Relaxed surfaces of WNb2Re5N12 (Cm)

Miller indices refer to the conventional cell with roughly a = 5.0 Å, b = 8.6 Å, c = 10.4 Å, beta = 90.1°. A slab's termination, or an adsorbate's site, needn't be the most stable one. Unless it was free, the lattice is the bulk crystal's, which may come from another functional.

A (010) slab with N12Nb2Re3W beyond the crystal's formula (N36Nb6Re13W3), relaxed in r2SCAN:
58
Lattice="4.9656 0 0 -0.0038 10.375 0 0 0 28.9816" pbc="T T F"
N 0.582 0.188 7.571
Re 1.758 0.11 8.794
N 3.127 1.466 8.843
N 3.136 9.018 8.805
N 1.546 6.416 9.023
W 2.598 7.745 10.046
Nb 4.218 0.026 10.133
N 0.929 1.283 10.234
N 0.947 9.183 10.18
Nb 2.763 2.682 10.343
N 4.104 4.057 10.3
Re 0.68 5.464 10.261
N 4.014 6.553 10.302
N 1.637 4.073 11.517
N 3.336 1.276 11.645
N 3.29 9.156 11.561
Re 1.678 0.023 11.684
N 1.651 6.521 11.682
Re 3.287 5.272 11.754
Re 0.827 5.236 13.048
N 0.802 9.067 13.047
Re 4.139 10.373 12.995
N 0.81 1.296 13.067
N 4.143 3.995 13.134
N 4.175 6.519 13.168
Nb 1.713 0 14.491
N 3.409 1.256 14.491
Nb 0.07 2.519 14.491
N 1.627 3.982 14.491
Re 3.285 5.251 14.491
N 1.585 6.497 14.491
W 0.045 7.951 14.491
N 3.404 9.074 14.491
N 4.143 3.995 15.848
N 4.175 6.519 15.813
N 0.81 1.296 15.914
Re 0.827 5.236 15.934
N 0.802 9.067 15.934
Re 4.139 10.373 15.987
Re 3.287 5.272 17.228
Re 1.678 0.023 17.298
N 3.336 1.276 17.337
N 1.651 6.521 17.3
N 3.29 9.156 17.42
N 1.637 4.073 17.465
Nb 2.763 2.682 18.639
N 0.929 1.283 18.748
N 4.104 4.057 18.681
Re 0.68 5.464 18.721
N 4.014 6.553 18.68
Nb 4.218 0.026 18.849
N 0.947 9.183 18.802
W 2.598 7.745 18.935
N 1.546 6.416 19.958
N 3.127 1.466 20.138
Re 1.758 0.11 20.188
N 3.136 9.018 20.177
N 0.582 0.188 21.411

A (010) slab with N10Nb2Re3W beyond the crystal's formula (N34Nb6Re13W3), relaxed in r2SCAN:
56
Lattice="4.9656 0 0 -0.0038 10.375 0 0 0 26.316" pbc="T T F"
N 3.037 1.468 7.441
N 3.072 8.964 7.463
Re 1.876 0.054 7.582
N 1.512 6.369 7.679
W 2.519 7.609 8.729
Nb 4.256 10.372 8.779
N 0.905 1.255 8.929
Re 0.658 5.364 8.932
N 3.995 6.484 8.9
N 0.91 9.119 8.897
Nb 2.718 2.715 9.038
N 4.141 3.972 8.957
N 1.65 4.042 10.247
N 3.27 9.14 10.23
N 3.307 1.259 10.299
N 1.659 6.478 10.326
Re 1.65 10.369 10.337
Re 3.312 5.249 10.413
N 0.797 1.264 11.73
Re 0.852 5.223 11.726
N 0.787 9.067 11.712
Re 4.111 10.359 11.653
N 4.169 3.981 11.807
N 4.191 6.506 11.832
N 3.392 1.25 13.158
Nb 0.051 2.488 13.158
N 1.641 3.969 13.158
Re 3.303 5.235 13.158
N 1.602 6.487 13.158
W 0.025 7.934 13.158
N 3.388 9.054 13.158
Nb 1.698 10.354 13.158
N 4.169 3.981 14.509
N 4.191 6.506 14.484
N 0.797 1.264 14.586
Re 0.852 5.223 14.59
N 0.787 9.067 14.604
Re 4.111 10.359 14.663
Re 3.312 5.249 15.903
N 3.307 1.259 16.017
N 1.659 6.478 15.99
Re 1.65 10.369 15.979
N 1.65 4.042 16.069
N 3.27 9.14 16.086
Nb 2.718 2.715 17.278
N 0.905 1.255 17.387
N 4.141 3.972 17.359
Re 0.658 5.364 17.384
N 3.995 6.484 17.416
N 0.91 9.119 17.419
Nb 4.256 10.372 17.537
W 2.519 7.609 17.587
N 1.512 6.369 18.637
Re 1.876 0.054 18.734
N 3.037 1.468 18.875
N 3.072 8.964 18.853

A (010) slab with N2 beyond the crystal's formula (N38Nb6Re15W3), relaxed in r2SCAN:
62
Lattice="4.9656 0 0 -0.0038 10.375 0 0 0 29.1544" pbc="T T F"
N 3.799 5.3 7.341
N 3.205 1.357 8.818
N 3.274 9.076 8.815
Re 3.216 5.318 8.896
Re 1.85 0.048 8.964
N 1.598 4.056 9.057
N 1.586 6.574 9.081
Nb 2.523 2.71 10.116
W 2.574 7.867 10.067
Nb 4.295 0.053 10.206
N 0.968 1.301 10.323
N 0.976 9.132 10.298
N 4.078 4.035 10.354
Re 0.707 5.289 10.377
N 4.059 6.561 10.393
N 3.305 9.158 11.645
N 3.323 1.279 11.686
N 1.633 4.035 11.742
Re 1.707 0.037 11.774
Re 3.275 5.275 11.83
N 1.632 6.501 11.753
Re 4.136 0.024 13.052
N 0.823 1.309 13.141
N 0.809 9.099 13.122
N 4.144 4.013 13.226
Re 0.821 5.264 13.151
N 4.156 6.53 13.255
Nb 1.72 0.017 14.577
N 3.406 1.286 14.577
Nb 0.045 2.493 14.577
N 1.612 4.017 14.577
Re 3.279 5.26 14.577
N 1.588 6.528 14.577
W 0.052 7.998 14.577
N 3.413 9.102 14.577
N 4.144 4.013 15.929
N 4.156 6.53 15.899
N 0.823 1.309 16.014
Re 0.821 5.264 16.004
N 0.809 9.099 16.032
Re 4.136 0.024 16.102
Re 3.275 5.275 17.324
Re 1.707 0.037 17.381
N 1.633 4.035 17.412
N 1.632 6.501 17.401
N 3.323 1.279 17.469
N 3.305 9.158 17.51
N 0.968 1.301 18.831
N 4.078 4.035 18.8
Re 0.707 5.289 18.777
N 4.059 6.561 18.761
Nb 4.295 0.053 18.948
N 0.976 9.132 18.857
Nb 2.523 2.71 19.038
W 2.574 7.867 19.087
N 1.598 4.056 20.097
N 1.586 6.574 20.073
Re 1.85 0.048 20.19
N 3.205 1.357 20.336
Re 3.216 5.318 20.258
N 3.274 9.076 20.339
N 3.799 5.3 21.813
